Relaxed crystal structures

Li3LuBr6 (C2), relaxed in r2SCAN+rVV10:
{"group": "C2", "cell": {"a": 6.766, "b": 11.685, "c": 6.738, "beta": 109.74}, "sites": [["Li", "2a", 0, 0, 0], ["Li", "2a", 0, 0.3384, 0], ["Li", "2b", 0, 0.5059, 0.5], ["Lu", "2a", 0, 0.6695, 0], ["Br", "4c", 0.2409, 0.502, 0.251], ["Br", "4c", 0.2503, 0.8371, 0.2399], ["Br", "4c", 0.2483, 0.164, 0.2427]]}

Na3LuBr6 (P21/c), relaxed in r2SCAN+rVV10:
{"group": "P2_1/n", "cell": {"a": 7.005, "b": 7.602, "c": 10.534, "beta": 90.72}, "sites": [["Lu", "2a", 0, 0, 0], ["Na", "2d", 0, 0, 0.5], ["Na", "4e", 0.5397, 0.9027, 0.2449], ["Br", "4e", 0.1478, 0.0542, 0.24], ["Br", "4e", 0.6807, 0.1771, 0.0696], ["Br", "4e", 0.1639, 0.3086, 0.9247]]}

Li3LuI6 (C2), relaxed in r2SCAN+rVV10:
{"group": "C2", "cell": {"a": 7.339, "b": 12.682, "c": 7.348, "beta": 109.26}, "sites": [["Li", "2a", 0, 0, 0], ["Li", "2a", 0, 0.3428, 0], ["Li", "2b", 0, 0.5144, 0.5], ["Lu", "2a", 0, 0.6703, 0], ["I", "4c", 0.2427, 0.5043, 0.252], ["I", "4c", 0.2481, 0.8364, 0.2432], ["I", "4c", 0.248, 0.1673, 0.2435]]}

Rb3LuI6 (P21/c), relaxed in r2SCAN+rVV10:
{"group": "P2_1/n", "cell": {"a": 8.118, "b": 9.194, "c": 12.13, "beta": 91.38}, "sites": [["Lu", "2a", 0, 0, 0], ["Rb", "2d", 0, 0, 0.5], ["Rb", "4e", 0.5472, 0.8987, 0.2542], ["I", "4e", 0.1324, 0.0417, 0.2279], ["I", "4e", 0.6928, 0.1586, 0.0551], ["I", "4e", 0.1459, 0.2846, 0.9344]]}

Na3LuI6 (P-31c), relaxed in r2SCAN+rVV10:
{"group": "P-31c", "cell": {"a": 7.794, "c": 14.28}, "sites": [["Lu", "2c", "1/3", "2/3", 0.25], ["Na", "2a", 0, 0, 0.25], ["Na", "4f", "1/3", "2/3", 0.5268], ["I", "12i", 0.3195, 0.3513, 0.373]]}

K3LuI6 (C2), relaxed in r2SCAN+rVV10:
{"group": "C2", "cell": {"a": 8.44, "b": 14.277, "c": 8.103, "beta": 111.27}, "sites": [["K", "2a", 0, 0.0043, 0], ["K", "2a", 0, 0.3325, 0], ["K", "2b", 0, 0.4846, 0.5], ["Lu", "2a", 0, 0.6697, 0], ["I", "4c", 0.2291, 0.5237, 0.2321], ["I", "4c", 0.2273, 0.8151, 0.2362], ["I", "4c", 0.2958, 0.1706, 0.2337]]}

K3LuI6 (R-3), relaxed in r2SCAN+rVV10:
{"group": "R-3", "cell": {"a": 8.728, "c": 20.507}, "sites": [["Lu", "3a", 0, 0, 0], ["K", "3b", 0, 0, 0.5], ["K", "6c", 0, 0, 0.2156], ["I", "18f", 0.258, 0.2955, 0.0832]]}

Rb3LuBr6 (P21/c), relaxed in r2SCAN+rVV10:
{"group": "P2_1/n", "cell": {"a": 7.706, "b": 8.541, "c": 11.301, "beta": 91.74}, "sites": [["Lu", "2a", 0, 0, 0], ["Rb", "2d", 0, 0, 0.5], ["Rb", "4e", 0.5374, 0.9118, 0.2499], ["Br", "4e", 0.1244, 0.045, 0.2263], ["Br", "4e", 0.7052, 0.1635, 0.0507], ["Br", "4e", 0.1523, 0.2769, 0.9336]]}

Na3LuCl6 (P21/c), relaxed in r2SCAN+rVV10:
{"group": "P2_1/n", "cell": {"a": 6.654, "b": 7.182, "c": 9.941, "beta": 90.95}, "sites": [["Lu", "2a", 0, 0, 0], ["Na", "2d", 0, 0, 0.5], ["Na", "4e", 0.5347, 0.9111, 0.244], ["Cl", "4e", 0.1451, 0.0586, 0.2398], ["Cl", "4e", 0.6843, 0.1791, 0.0678], ["Cl", "4e", 0.167, 0.3051, 0.9228]]}

Na3LuBr6 (C2), relaxed in r2SCAN+rVV10:
{"group": "C2", "cell": {"a": 7.193, "b": 12.319, "c": 7.096, "beta": 110.32}, "sites": [["Na", "2a", 0, 0.0043, 0], ["Na", "2a", 0, 0.3357, 0], ["Na", "2b", 0, 0.4967, 0.5], ["Lu", "2a", 0, 0.6722, 0], ["Br", "4c", 0.2361, 0.5143, 0.2405], ["Br", "4c", 0.2402, 0.8292, 0.239], ["Br", "4c", 0.2691, 0.1696, 0.2371]]}
